Relaxed structures: CuPd(110) on Al2O3(01−12) (corundum structure)

The metal film is strained to fit the substrate, and the learned potential PET-MAD placed it. DFT then relaxed the substrate's upper half and the film's two nearest planes, with the rest of the film rigid.

The strained film alone (24 Cu and 24 Pd atoms), relaxed in r2SCAN+rVV10:
48
Lattice="0 5.1205 0 -14.2563 0 0 0 0 28.5428" pbc="T T F"
Cu -6.07 1.434 16.627
Cu -10.841 3.114 16.637
Pd -10.927 0.549 16.661
Pd -3.736 0.472 16.652
Cu -13.319 1.311 16.675
Pd -8.476 2.218 16.667
Pd -1.414 2.259 16.654
Cu -3.814 3.032 16.659
Pd -13.251 3.871 16.66
Pd -6.156 3.995 16.661
Cu -8.566 4.78 16.675
Cu -1.331 4.826 16.656
Pd -7.312 0.534 18.741
Cu -9.698 1.349 18.747
Pd -12.069 2.218 18.745
Pd -2.567 3.939 18.741
Cu -12.074 4.775 18.748
Pd -0.197 0.5 18.792
Cu -2.567 1.378 18.761
Pd -4.945 2.21 18.784
Cu -7.311 3.097 18.754
Cu -0.202 3.056 18.752
Pd -9.7 3.908 18.778
Cu -4.95 4.771 18.761
Pd -10.883 0.505 20.879
Pd -3.755 0.505 20.879
Cu -13.259 1.358 20.879
Cu -6.131 1.358 20.879
Pd -8.507 2.212 20.879
Pd -1.379 2.212 20.879
Cu -10.883 3.065 20.879
Cu -3.755 3.065 20.879
Pd -13.259 3.918 20.879
Pd -6.131 3.918 20.879
Cu -8.507 4.772 20.879
Cu -1.379 4.772 20.879
Pd -7.319 0.505 22.976
Pd -0.191 0.505 22.976
Cu -9.695 1.358 22.976
Cu -2.567 1.358 22.976
Pd -12.071 2.212 22.976
Pd -4.943 2.212 22.976
Cu -7.319 3.065 22.976
Cu -0.191 3.065 22.976
Pd -9.695 3.918 22.976
Pd -2.567 3.918 22.976
Cu -12.071 4.772 22.976
Cu -4.943 4.772 22.976

The substrate's slab alone (36 Al and 54 O atoms), relaxed in r2SCAN+rVV10:
90
Lattice="0 5.1205 0 -14.2563 0 0 0 0 28.5428" pbc="T T F"
O -13.491 1.453 5.5
O -8.739 1.453 5.5
O -3.987 1.453 5.5
O -12.646 4.013 5.5
O -7.894 4.013 5.5
O -3.142 4.013 5.5
Al -12.015 0.559 5.905
Al -7.263 0.559 5.905
Al -2.511 0.559 5.905
Al -14.122 3.12 5.905
Al -9.37 3.12 5.905
Al -4.618 3.12 5.905
O -10.951 2.035 6.42
O -6.199 2.035 6.42
O -1.447 2.035 6.42
O -10.434 4.595 6.42
O -5.682 4.595 6.42
O -0.93 4.595 6.42
Al -9.52 0.916 7.186
Al -4.768 0.916 7.186
Al -0.016 0.916 7.186
Al -11.865 3.477 7.186
Al -7.113 3.477 7.186
Al -2.361 3.477 7.186
O -12.614 0.176 7.635
O -7.862 0.176 7.635
O -3.11 0.176 7.635
O -13.524 2.736 7.635
O -8.771 2.736 7.635
O -4.019 2.736 7.635
O -10.242 1.002 8.912
O -5.49 1.002 8.912
O -0.738 1.002 8.912
O -11.143 3.562 8.912
O -6.391 3.562 8.912
O -1.639 3.562 8.912
Al -11.883 0.23 9.304
Al -7.13 0.23 9.304
Al -2.378 0.23 9.304
Al -14.255 2.791 9.304
Al -9.502 2.791 9.304
Al -4.75 2.791 9.304
O -12.8 1.672 9.998
O -8.048 1.672 9.998
O -3.296 1.672 9.998
O -13.336 4.233 9.998
O -8.584 4.233 9.998
O -3.832 4.233 9.998
Al -14.255 0.554 10.691
Al -9.502 0.554 10.691
Al -4.75 0.554 10.691
Al -11.882 3.115 10.691
Al -7.13 3.115 10.691
Al -2.378 3.115 10.691
O -10.242 2.343 11.082
O -5.49 2.343 11.082
O -0.738 2.343 11.082
O -11.143 4.903 11.082
O -6.391 4.903 11.082
O -1.639 4.903 11.082
O -13.524 0.609 12.359
O -8.772 0.609 12.359
O -4.02 0.609 12.359
O -12.613 3.169 12.359
O -7.861 3.169 12.359
O -3.109 3.169 12.359
Al -9.52 2.429 12.808
Al -4.768 2.429 12.808
Al -0.016 2.429 12.808
Al -11.865 4.989 12.808
Al -7.113 4.989 12.808
Al -2.361 4.989 12.808
O -10.951 1.31 13.573
O -6.199 1.31 13.573
O -1.447 1.31 13.573
O -10.434 3.87 13.573
O -5.682 3.87 13.573
O -0.93 3.87 13.573
Al -14.122 0.226 14.088
Al -9.37 0.226 14.088
Al -4.618 0.226 14.088
Al -12.015 2.786 14.088
Al -7.263 2.786 14.088
Al -2.511 2.786 14.088
O -13.491 1.893 14.493
O -8.739 1.893 14.493
O -3.987 1.893 14.493
O -12.646 4.453 14.493
O -7.894 4.453 14.493
O -3.142 4.453 14.493

The strained film alone (24 Cu and 24 Pd atoms), relaxed in r2SCAN+rVV10:
48
Lattice="0 5.1205 0 -14.2563 0 0 0 0 28.5428" pbc="T T F"
Cu -12.796 0.842 16.72
Cu -5.668 0.842 16.72
Pd -8.044 1.695 16.724
Pd -0.916 1.695 16.724
Cu -10.42 2.548 16.72
Cu -3.292 2.548 16.72
Pd -12.796 3.401 16.724
Pd -5.668 3.401 16.724
Cu -8.044 4.255 16.72
Cu -0.916 4.255 16.72
Pd -10.42 5.108 16.724
Pd -3.292 5.108 16.724
Cu -9.232 0.84 18.835
Cu -2.104 0.84 18.835
Pd -11.608 1.692 18.845
Pd -4.48 1.692 18.845
Cu -13.984 2.546 18.835
Cu -6.856 2.546 18.835
Pd -9.232 3.399 18.845
Pd -2.104 3.399 18.845
Cu -11.608 4.253 18.835
Cu -4.48 4.253 18.835
Pd -13.984 5.106 18.845
Pd -6.856 5.106 18.845
Cu -12.795 0.839 20.974
Cu -5.667 0.839 20.974
Pd -8.043 1.693 20.974
Pd -0.915 1.693 20.974
Cu -10.419 2.546 20.974
Cu -3.291 2.546 20.974
Pd -12.795 3.399 20.974
Pd -5.667 3.399 20.974
Cu -8.043 4.253 20.974
Cu -0.915 4.253 20.974
Pd -10.419 5.106 20.974
Pd -3.291 5.106 20.974
Cu -9.231 0.839 23.071
Cu -2.103 0.839 23.071
Pd -11.607 1.692 23.071
Pd -4.479 1.692 23.071
Cu -13.983 2.546 23.071
Cu -6.855 2.546 23.071
Pd -9.231 3.399 23.071
Pd -2.103 3.399 23.071
Cu -11.607 4.253 23.071
Cu -4.479 4.253 23.071
Pd -13.983 5.106 23.071
Pd -6.855 5.106 23.071
